Relaxed structures: HfCrCo

In HfCrCo, one Co atom in 12 (next to 2 Co, 4 Cr and 6 Hf) was replaced by Mn or Fe. All runs used one cell of 36 atoms, in which the atoms and the lattice relaxed.

HfCrCo (Amm2), relaxed in HSE12s (doubtful: it relaxed to a cell whose proportions differ from the given one's by over 8%):
{"group": "Amm2", "cell": {"a": 8.444, "b": 5.072, "c": 7.754}, "sites": [["Co", "4c", 0.2592, 0, 0.6658], ["Co", "4e", 0.5, 0.2478, 0.5737], ["Cr", "2a", 0, 0, 0.5054], ["Cr", "2b", 0.5, 0, 0.8373], ["Cr", "4d", 0, 0.2394, 0.2543], ["Hf", "4c", 0.1832, 0, 0.9931], ["Hf", "4c", 0.3197, 0, 0.3351]]}

HfCrCo (Amm2), relaxed in HSE06:
{"group": "Amm2", "cell": {"a": 8.283, "b": 4.977, "c": 8.017}, "sites": [["Co", "4c", 0.2592, 0, 0.6716], ["Co", "4e", 0.5, 0.2495, 0.0706], ["Cr", "2a", 0, 0, 0.4976], ["Cr", "2b", 0.5, 0, 0.83], ["Cr", "4d", 0, 0.2438, 0.2533], ["Hf", "4c", 0.1864, 0, 0.9979], ["Hf", "4c", 0.316, 0, 0.3361]]}

Mn substituting for Co (next to 2 Co, 4 Cr and 6 Hf) in HfCrCo (Amm2), 1 in 12, relaxed in r2SCAN:
36
Lattice="-8.1926 0 -0.0097 -0.0099 0 -8.2225 0.0049 -7.416 4.1113" pbc="T T T"
Hf -6.658 0 -8.222
Hf -1.58 0 -8.22
Cr -4.137 0 -6.774
Cr -8.196 -1.262 -6.2
Mn -6.078 0 -5.541
Co -2.103 0 -5.512
Co -4.096 -6.198 -4.72
Co -4.098 -3.689 -4.713
Co -4.098 -1.259 -4.698
Cr -0.01 -4.945 -4.084
Hf -6.649 -2.479 -4.127
Hf -1.558 -2.473 -4.12
Cr -8.168 0 -4.103
Hf -5.601 -4.94 -2.778
Hf -2.596 -4.94 -2.759
Hf -2.591 0 -2.76
Cr -4.102 -2.471 -2.672
Hf -5.609 0 -2.746
Cr -8.191 -6.154 -2.089
Cr -0.005 -3.715 -2.078
Cr -0.005 -1.22 -2.071
Co -6.087 -2.467 -1.425
Co -2.109 -2.47 -1.421
Co -4.093 -6.157 -0.587
Co -4.093 -3.727 -0.602
Co -4.091 -1.218 -0.608
Hf -6.644 -4.937 -0.016
Hf -1.553 -4.943 -0.009
Cr -0.005 -2.471 0.027
Hf -5.596 -2.476 1.333
Cr -4.097 -4.945 1.439
Hf -2.591 -2.476 1.352
Cr 0 -6.196 2.04
Cr 0 -3.701 2.034
Co -6.082 -4.949 2.686
Co -2.104 -4.946 2.691

Mn substituting for Co (next to 2 Co, 4 Cr and 6 Hf) in HfCrCo (Amm2), 1 in 12, relaxed in PBEsol:
36
Lattice="-8.132 0 -0.0105 -0.0106 0 -8.2152 0.0053 -7.3523 4.1076" pbc="T T T"
Hf -6.609 0 -8.221
Cr -4.108 0 -6.767
Cr -8.136 -1.25 -6.195
Mn -6.042 0 -5.536
Co -2.078 0 -5.505
Co -4.066 -6.146 -4.719
Co -4.069 -3.655 -4.716
Co -4.068 -1.249 -4.7
Cr -0.01 -4.902 -4.077
Hf -6.599 -2.455 -4.129
Hf -1.547 -2.451 -4.121
Cr -8.109 0 -4.093
Hf -5.558 -4.897 -2.772
Hf -2.581 -4.896 -2.754
Hf -2.575 0 -2.754
Cr -4.071 -2.448 -2.671
Hf -5.564 0 -2.74
Cr -8.131 -6.102 -2.087
Cr -0.005 -3.684 -2.076
Cr -0.005 -1.21 -2.069
Co -6.051 -2.445 -1.42
Co -2.085 -2.449 -1.415
Co -4.063 -6.103 -0.592
Co -4.063 -3.697 -0.608
Co -4.061 -1.206 -0.612
Hf -6.593 -4.897 -0.021
Hf -1.542 -4.901 -0.013
Cr -0.005 -2.45 0.03
Hf -1.561 0 -0.001
Hf -5.552 -2.455 1.335
Cr -4.066 -4.904 1.436
Hf -2.575 -2.456 1.353
Cr 0 -6.142 2.039
Cr 0 -3.668 2.032
Co -6.046 -4.907 2.687
Co -2.08 -4.903 2.693

Mn substituting for Co (next to 2 Co, 4 Cr and 6 Hf) in HfCrCo (Amm2), 1 in 12, relaxed in HSE12s (doubtful: it relaxed to a cell whose proportions differ from the given one's by over 8%):
36
Lattice="-8.4498 0 -0.03 -0.0311 0 -7.7552 0.0156 -7.6206 3.8776" pbc="T T T"
Hf -6.932 0 -7.732
Hf -1.588 0 -7.74
Hf -2.713 -2.524 -6.472
Cr -4.298 0 -6.459
Cr -8.472 -3.777 -5.855
Cr -0.064 -1.357 -5.879
Co -6.269 -5.073 -5.183
Mn -6.304 0 -5.204
Co -2.21 0 -5.175
Co -4.233 -6.35 -4.468
Co -4.244 -3.818 -4.455
Co -4.225 -1.277 -4.457
Cr -8.39 0 -4.038
Cr -0.023 -5.089 -3.905
Hf -6.917 -2.554 -3.84
Hf -1.557 -2.547 -3.812
Hf -5.758 -5.084 -2.629
Hf -2.698 -5.096 -2.594
Cr -4.238 -2.55 -2.604
Hf -5.758 0 -2.639
Hf -2.723 0 -2.624
Cr -0.048 -6.263 -2.001
Cr -8.457 -3.843 -1.977
Cr -8.454 -1.226 -2.003
Co -6.253 -2.547 -1.305
Co -2.203 -2.549 -1.304
Co -4.209 -6.344 -0.579
Co -4.228 -3.803 -0.578
Co -4.217 -1.27 -0.591
Hf -6.902 -5.067 0.038
Cr -0.007 -2.532 -0.028
Hf -1.541 -5.073 0.065
Hf -5.743 -2.537 1.248
Cr -4.223 -5.071 1.273
Cr -8.438 -6.394 1.874
Co -2.187 -5.072 2.573

Mn substituting for Co (next to 2 Co, 4 Cr and 6 Hf) in HfCrCo (Amm2), 1 in 12, relaxed in HSE06:
36
Lattice="-8.2789 0 -0.0171 -0.0176 0 -8.015 0.0088 -7.4852 4.0075" pbc="T T T"
Hf -6.758 0 -7.972
Hf -1.576 0 -7.982
Cr -4.187 0 -6.636
Cr -0.028 -1.322 -6.059
Mn -6.145 0 -5.373
Co -2.152 0 -5.372
Co -4.142 -6.246 -4.584
Co -4.145 -3.735 -4.586
Co -4.135 -1.258 -4.581
Cr -8.229 0 -4.111
Cr -0.016 -4.992 -3.967
Hf -6.744 -2.503 -4.012
Hf -1.554 -2.488 -4.002
Hf -5.665 -4.98 -2.723
Hf -2.619 -4.977 -2.701
Hf -5.683 0 -2.693
Hf -2.619 0 -2.69
Cr -4.155 -2.492 -2.639
Cr -0.019 -6.163 -2.052
Cr -8.28 -3.701 -2.027
Cr -0.007 -1.187 -2.021
Co -6.136 -2.494 -1.392
Co -2.149 -2.499 -1.399
Co -4.126 -6.227 -0.573
Co -4.136 -3.75 -0.578
Co -4.133 -1.24 -0.576
Hf -6.735 -4.982 -0.005
Hf -1.545 -4.997 0.005
Cr -0.007 -2.494 0.041
Hf -5.656 -2.505 1.284
Hf -2.61 -2.508 1.307
Cr -4.146 -4.994 1.368
Cr 0.002 -6.298 1.986
Cr -8.271 -3.785 1.981
Co -6.128 -4.991 2.616
Co -2.14 -4.987 2.608

Fe substituting for Co (next to 2 Co, 4 Cr and 6 Hf) in HfCrCo (Amm2), 1 in 12, relaxed in r2SCAN:
36
Lattice="-8.1992 0 -0.0072 -0.0073 0 -8.2156 0.0037 -7.4062 4.1078" pbc="T T T"
Hf -6.657 0 -8.219
Cr -4.13 0 -6.769
Cr -8.204 -1.25 -6.189
Fe -6.084 0 -5.538
Co -2.11 0 -5.513
Co -4.1 -6.189 -4.71
Co -4.102 -3.685 -4.706
Co -4.101 -1.254 -4.697
Cr -0.006 -4.938 -4.083
Hf -6.652 -2.471 -4.121
Hf -1.554 -2.471 -4.113
Cr -8.187 0 -4.092
Hf -5.607 -4.939 -2.766
Hf -2.598 -4.938 -2.755
Hf -5.611 0 -2.759
Hf -2.595 0 -2.758
Cr -4.103 -2.468 -2.672
Cr -8.2 -6.156 -2.081
Cr -0.002 -3.72 -2.077
Cr -0.003 -1.219 -2.072
Co -6.09 -2.464 -1.417
Co -2.112 -2.467 -1.415
Co -4.097 -6.153 -0.59
Co -4.099 -3.721 -0.598
Co -4.097 -1.218 -0.602
Hf -6.649 -4.935 -0.013
Hf -1.55 -4.935 -0.005
Cr -0.002 -2.468 0.025
Hf -1.561 0 -0.003
Hf -5.603 -2.467 1.342
Cr -4.099 -4.938 1.436
Hf -2.594 -2.469 1.352
Cr 0.001 -6.187 2.036
Cr 0.002 -3.686 2.031
Co -6.087 -4.942 2.69
Co -2.108 -4.939 2.693

Fe substituting for Co (next to 2 Co, 4 Cr and 6 Hf) in HfCrCo (Amm2), 1 in 12, relaxed in PBEsol:
36
Lattice="-8.1382 0 -0.0071 -0.0071 0 -8.2081 0.0036 -7.3415 4.1041" pbc="T T T"
Cr -4.099 0 -6.764
Cr -8.142 -1.239 -6.183
Fe -6.047 0 -5.53
Co -2.085 0 -5.506
Co -4.07 -6.136 -4.709
Co -4.072 -3.651 -4.708
Co -4.07 -1.244 -4.699
Cr -0.006 -4.895 -4.075
Hf -6.601 -2.448 -4.122
Hf -1.544 -2.449 -4.114
Cr -8.126 0 -4.083
Hf -5.562 -4.894 -2.76
Hf -5.565 0 -2.75
Hf -2.578 0 -2.752
Hf -2.582 -4.893 -2.75
Cr -4.072 -2.446 -2.671
Cr -8.138 -6.103 -2.079
Cr -0.002 -3.686 -2.075
Cr -0.003 -1.209 -2.07
Co -6.054 -2.443 -1.412
Co -2.088 -2.446 -1.409
Co -4.067 -6.098 -0.595
Co -4.068 -3.69 -0.603
Co -4.066 -1.205 -0.605
Hf -6.597 -4.894 -0.018
Hf -1.54 -4.893 -0.01
Cr -0.002 -2.447 0.029
Hf -6.6 0 -0.008
Hf -1.552 0 -0.006
Hf -5.559 -2.447 1.344
Cr -4.069 -4.896 1.434
Hf -2.578 -2.448 1.354
Cr 0.001 -6.133 2.034
Cr 0.001 -3.655 2.029
Co -6.05 -4.898 2.692
Co -2.084 -4.896 2.695

Fe substituting for Co (next to 2 Co, 4 Cr and 6 Hf) in HfCrCo (Amm2), 1 in 12, relaxed in HSE12s (doubtful: it relaxed to a cell whose proportions differ from the given one's by over 8%):
36
Lattice="-8.4596 0 -0.0535 -0.0543 0 -7.7533 0.0272 -7.606 3.8767" pbc="T T T"
Hf -6.974 0 -7.737
Hf -5.798 -2.523 -6.501
Cr -4.304 0 -6.488
Cr -0.082 -1.356 -5.883
Cr -0.04 -3.787 -5.817
Co -6.301 -5.063 -5.183
Fe -6.334 0 -5.196
Co -2.236 0 -5.212
Co -4.259 -6.329 -4.477
Co -4.263 -3.813 -4.465
Co -4.258 -1.27 -4.468
Cr -8.416 0 -4.064
Cr -8.482 -5.079 -3.954
Hf -1.566 -2.551 -3.831
Hf -6.934 -2.542 -3.846
Hf -2.71 0 -2.657
Hf -5.771 -5.083 -2.625
Hf -2.719 -5.09 -2.611
Cr -4.249 -2.544 -2.618
Hf -5.742 0 -2.629
Cr -0.055 -6.25 -2.006
Cr -8.468 -1.208 -2.03
Cr -0.013 -3.819 -1.94
Co -6.274 -2.543 -1.307
Co -2.208 -2.546 -1.315
Co -4.23 -6.336 -0.592
Co -4.236 -3.793 -0.589
Co -4.232 -1.277 -0.6
Cr -8.454 -2.527 -0.078
Hf -6.907 -5.064 0.03
Hf -1.539 -5.055 0.046
Hf -1.562 0 -0.01
Cr -4.222 -5.062 1.258
Hf -2.692 -2.516 1.266
Cr -8.441 -6.398 1.847
Co -2.181 -5.06 2.562

Fe substituting for Co (next to 2 Co, 4 Cr and 6 Hf) in HfCrCo (Amm2), 1 in 12, relaxed in HSE06:
36
Lattice="-8.2803 0 -0.0118 -0.0122 0 -8.0133 0.0061 -7.4714 4.0066" pbc="T T T"
Hf -6.75 0 -7.995
Hf -1.566 0 -8.003
Cr -4.178 0 -6.628
Cr -0.018 -1.273 -6.034
Fe -6.131 0 -5.411
Co -2.151 0 -5.378
Co -4.142 -6.233 -4.585
Co -4.145 -3.731 -4.577
Co -4.138 -1.255 -4.573
Cr -0.01 -4.984 -3.99
Hf -6.743 -2.5 -4.001
Hf -1.548 -2.498 -3.988
Cr -8.262 0 -4.027
Hf -5.669 -4.988 -2.707
Hf -2.619 -4.985 -2.693
Hf -5.675 0 -2.713
Hf -2.618 0 -2.702
Cr -4.149 -2.494 -2.639
Cr -0.012 -6.198 -2.028
Cr -8.282 -3.762 -2.04
Cr -0.003 -1.215 -2.025
Co -6.135 -2.482 -1.383
Co -2.15 -2.487 -1.386
Co -4.132 -6.216 -0.566
Co -4.139 -3.74 -0.57
Co -4.136 -1.239 -0.579
Hf -6.737 -4.972 0.005
Hf -1.542 -4.973 0.018
Cr -0.004 -2.487 0.017
Hf -5.663 -2.484 1.3
Hf -2.613 -2.486 1.314
Cr -4.143 -4.978 1.367
Cr 0.003 -6.256 1.982
Cr -8.276 -3.709 1.967
Co -6.129 -4.989 2.623
Co -2.144 -4.985 2.621
